Relaxed structures: SiSe2

In SiSe2, every Si atom was replaced by Ge or Sn. Each began in the structure of SiSe2, and the atoms and the lattice relaxed within its symmetry.

SiSe2 (P21/c), relaxed in HSE06+D3 (VASP):
{"group": "P2_1/c", "cell": {"a": 6.543, "b": 17.134, "c": 6.24, "beta": 101.94}, "sites": [["Se", "4e", 0.0056, 0.1805, 0.2319], ["Se", "4e", 0.007, 0.0457, 0.7536], ["Se", "4e", 0.4706, 0.0795, 0.2422], ["Se", "4e", 0.4828, 0.1943, 0.7201], ["Si", "4e", 0.1201, 0.0648, 0.1197], ["Si", "4e", 0.3561, 0.1956, 0.3501]]}

GeSe2 (P21/c), relaxed in HSE06+D3 (VASP):
{"group": "P2_1/c", "cell": {"a": 6.4, "b": 17.798, "c": 6.343, "beta": 101.12}, "sites": [["Ge", "4e", 0.125, 0.0653, 0.1262], ["Ge", "4e", 0.3696, 0.197, 0.3763], ["Se", "4e", 0.0007, 0.1799, 0.2466], ["Se", "4e", 0.0105, 0.0468, 0.7525], ["Se", "4e", 0.4939, 0.0823, 0.2572], ["Se", "4e", 0.4955, 0.1902, 0.7513]]}

GeSe2 (P21/c), relaxed in rev-vdW-DF2 (Quantum ESPRESSO):
{"group": "P2_1/c", "cell": {"a": 6.154, "b": 17.578, "c": 6.294, "beta": 99.2}, "sites": [["Ge", "4e", 0.1295, 0.0657, 0.1301], ["Ge", "4e", 0.3776, 0.1983, 0.3975], ["Se", "4e", 0.0074, 0.6825, 0.2403], ["Se", "4e", 0.0152, 0.0506, 0.7488], ["Se", "4e", 0.4845, 0.5822, 0.2359], ["Se", "4e", 0.4981, 0.6829, 0.725]]}

GeSe2 (P21/c), relaxed in r2SCAN+D3(BJ) (VASP):
{"group": "P2_1/c", "cell": {"a": 6.193, "b": 17.698, "c": 6.25, "beta": 98.77}, "sites": [["Ge", "4e", 0.1261, 0.0652, 0.1272], ["Ge", "4e", 0.374, 0.1966, 0.3806], ["Se", "4e", 0.0044, 0.6807, 0.2468], ["Se", "4e", 0.012, 0.0492, 0.7497], ["Se", "4e", 0.4955, 0.5809, 0.2443], ["Se", "4e", 0.4995, 0.1878, 0.7563]]}

SnSe2 (P21/c), relaxed in HSE06+D3 (VASP):
{"group": "P2_1/c", "cell": {"a": 6.566, "b": 18.617, "c": 6.703, "beta": 101.03}, "sites": [["Se", "4e", 0.0147, 0.182, 0.2737], ["Se", "4e", 0.0152, 0.0512, 0.7555], ["Se", "4e", 0.4712, 0.6858, 0.7067], ["Se", "4e", 0.4774, 0.58, 0.2251], ["Sn", "4e", 0.1359, 0.0651, 0.1375], ["Sn", "4e", 0.4013, 0.1964, 0.4136]]}

SnSe2 (P21/c), relaxed in rev-vdW-DF2 (Quantum ESPRESSO):
{"group": "P2_1/c", "cell": {"a": 6.347, "b": 18.17, "c": 6.684, "beta": 101.32}, "sites": [["Se", "4e", 0.0117, 0.1858, 0.2915], ["Se", "4e", 0.0291, 0.0553, 0.7562], ["Se", "4e", 0.4501, 0.5798, 0.1968], ["Se", "4e", 0.4601, 0.6768, 0.6568], ["Sn", "4e", 0.1445, 0.0655, 0.149], ["Sn", "4e", 0.415, 0.1977, 0.4577]]}

GeSe2 (P21/c), held on the lattice of SiSe2, relaxed in HSE06+D3 (VASP):
{"group": "P2_1/c", "cell": {"a": 6.548, "b": 17.106, "c": 6.243, "beta": 102.16}, "sites": [["Ge", "4e", 0.1324, 0.0653, 0.1302], ["Ge", "4e", 0.389, 0.1966, 0.3919], ["Se", "4e", 0.0099, 0.0493, 0.7488], ["Se", "4e", 0.0243, 0.1846, 0.2613], ["Se", "4e", 0.482, 0.6867, 0.7285], ["Se", "4e", 0.497, 0.0772, 0.261]]}

GeSe2 (P21/c), held on the lattice of SiSe2, relaxed in rev-vdW-DF2 (Quantum ESPRESSO):
{"group": "P2_1/c", "cell": {"a": 6.279, "b": 17.062, "c": 6.187, "beta": 99.82}, "sites": [["Ge", "4e", 0.1348, 0.0659, 0.1309], ["Ge", "4e", 0.3886, 0.1984, 0.4067], ["Se", "4e", 0.0085, 0.1861, 0.2672], ["Se", "4e", 0.0139, 0.0519, 0.7431], ["Se", "4e", 0.4837, 0.5788, 0.2342], ["Se", "4e", 0.4867, 0.6793, 0.7119]]}

GeSe2 (P21/c), held on the lattice of SiSe2, relaxed in r2SCAN+D3(BJ) (VASP):
{"group": "P2_1/c", "cell": {"a": 6.311, "b": 16.979, "c": 6.174, "beta": 100.7}, "sites": [["Ge", "4e", 0.1338, 0.0653, 0.1315], ["Ge", "4e", 0.3912, 0.197, 0.3988], ["Se", "4e", 0.012, 0.0516, 0.7466], ["Se", "4e", 0.015, 0.1852, 0.2651], ["Se", "4e", 0.4809, 0.6834, 0.7206], ["Se", "4e", 0.4899, 0.577, 0.2353]]}
